Relaxed crystal structures

LiMgPO4 (Cmcm), relaxed in r2SCAN:
{"group": "Cmcm", "cell": {"a": 5.385, "b": 8.173, "c": 6.149}, "sites": [["Mg", "4a", 0, 0, 0], ["Li", "4c", 0, 0.3307, 0.25], ["P", "4c", 0, 0.6485, 0.25], ["O", "8f", 0, 0.2458, 0.5465], ["O", "8g", 0.2309, 0.5321, 0.25]]}

MoB2P4 (P63/mmc), relaxed in r2SCAN:
{"group": "P6_3/mmc", "cell": {"a": 3.269, "c": 20.604}, "sites": [["Mo", "2d", "2/3", "1/3", 0.25], ["B", "4f", "1/3", "2/3", 0.0834], ["P", "4f", "1/3", "2/3", 0.1778], ["P", "4e", 0, 0, 0.054]]}

MoB2P4 (R3m), relaxed in r2SCAN:
{"group": "R3m", "cell": {"a": 3.264, "c": 30.979}, "sites": [["Mo", "3a", 0, 0, 0], ["P", "3a", 0, 0, 0.3803], ["P", "3a", 0, 0, 0.4504], ["B", "3a", 0, 0, 0.804], ["P", "3a", 0, 0, 0.8677], ["B", "3a", 0, 0, 0.2215], ["P", "3a", 0, 0, 0.2846]]}

MoB2P4 (P63mc), relaxed in r2SCAN:
{"group": "P6_3mc", "cell": {"a": 3.258, "c": 20.694}, "sites": [["Mo", "2a", 0, 0, 0], ["P", "2b", "1/3", "2/3", 0.0706], ["P", "2b", "1/3", "2/3", 0.1762], ["B", "2a", 0, 0, 0.2066], ["P", "2a", 0, 0, 0.3019], ["B", "2b", "1/3", "2/3", 0.8326], ["P", "2b", "1/3", "2/3", 0.927]]}

MoB2P4 (P3m1), relaxed in r2SCAN:
{"group": "P3m1", "cell": {"a": 3.251, "c": 10.386}, "sites": [["Mo", "1a", 0, 0, 0], ["P", "1b", "1/3", "2/3", 0.1413], ["P", "1b", "1/3", "2/3", 0.3512], ["B", "1a", 0, 0, 0.4126], ["P", "1a", 0, 0, 0.6044], ["B", "1b", "1/3", "2/3", 0.6665], ["P", "1b", "1/3", "2/3", 0.8543]]}

WB2P4 (P63mc), relaxed in r2SCAN:
{"group": "P6_3mc", "cell": {"a": 3.264, "c": 20.699}, "sites": [["W", "2a", 0, 0, 0], ["P", "2b", "1/3", "2/3", 0.0708], ["P", "2b", "1/3", "2/3", 0.1764], ["B", "2a", 0, 0, 0.2067], ["P", "2a", 0, 0, 0.3019], ["B", "2b", "1/3", "2/3", 0.8326], ["P", "2b", "1/3", "2/3", 0.9271]]}

ReSiB2P3 (P63mc), relaxed in r2SCAN:
{"group": "P6_3mc", "cell": {"a": 3.227, "c": 20.98}, "sites": [["Re", "2a", 0, 0, 0], ["Si", "2b", "1/3", "2/3", 0.0742], ["P", "2b", "1/3", "2/3", 0.1825], ["B", "2a", 0, 0, 0.2134], ["P", "2a", 0, 0, 0.3071], ["B", "2b", "1/3", "2/3", 0.8379], ["P", "2b", "1/3", "2/3", 0.931]]}

WB2P4 (P63mc), relaxed in r2SCAN:
{"group": "P6_3mc", "cell": {"a": 3.264, "c": 41.448}, "sites": [["W", "2b", "1/3", "2/3", 0], ["P", "2b", "1/3", "2/3", 0.5355], ["P", "2b", "1/3", "2/3", 0.5877], ["W", "2b", "1/3", "2/3", 0.1241], ["P", "2b", "1/3", "2/3", 0.6595], ["P", "2b", "1/3", "2/3", 0.7123], ["B", "2b", "1/3", "2/3", 0.2274], ["P", "2b", "1/3", "2/3", 0.275], ["B", "2a", 0, 0, 0.2904], ["P", "2a", 0, 0, 0.338], ["B", "2b", "1/3", "2/3", 0.8534], ["P", "2b", "1/3", "2/3", 0.9009], ["B", "2b", "1/3", "2/3", 0.4162], ["P", "2b", "1/3", "2/3", 0.4634]]}

WB2P4 (P63mc), relaxed in r2SCAN:
{"group": "P6_3mc", "cell": {"a": 3.263, "c": 62.248}, "sites": [["W", "2b", "1/3", "2/3", 0], ["P", "2a", 0, 0, 0.0238], ["P", "2a", 0, 0, 0.0585], ["W", "2b", "1/3", "2/3", 0.0827], ["P", "2a", 0, 0, 0.1064], ["P", "2a", 0, 0, 0.1414], ["W", "2b", "1/3", "2/3", 0.1656], ["P", "2a", 0, 0, 0.1892], ["P", "2a", 0, 0, 0.2245], ["B", "2b", "1/3", "2/3", 0.2346], ["P", "2b", "1/3", "2/3", 0.2662], ["B", "2b", "1/3", "2/3", 0.7765], ["P", "2b", "1/3", "2/3", 0.8081], ["B", "2a", 0, 0, 0.3185], ["P", "2a", 0, 0, 0.3501], ["B", "2b", "1/3", "2/3", 0.3604], ["P", "2b", "1/3", "2/3", 0.392], ["B", "2b", "1/3", "2/3", 0.9023], ["P", "2b", "1/3", "2/3", 0.934], ["B", "2a", 0, 0, 0.4442], ["P", "2a", 0, 0, 0.4756]]}
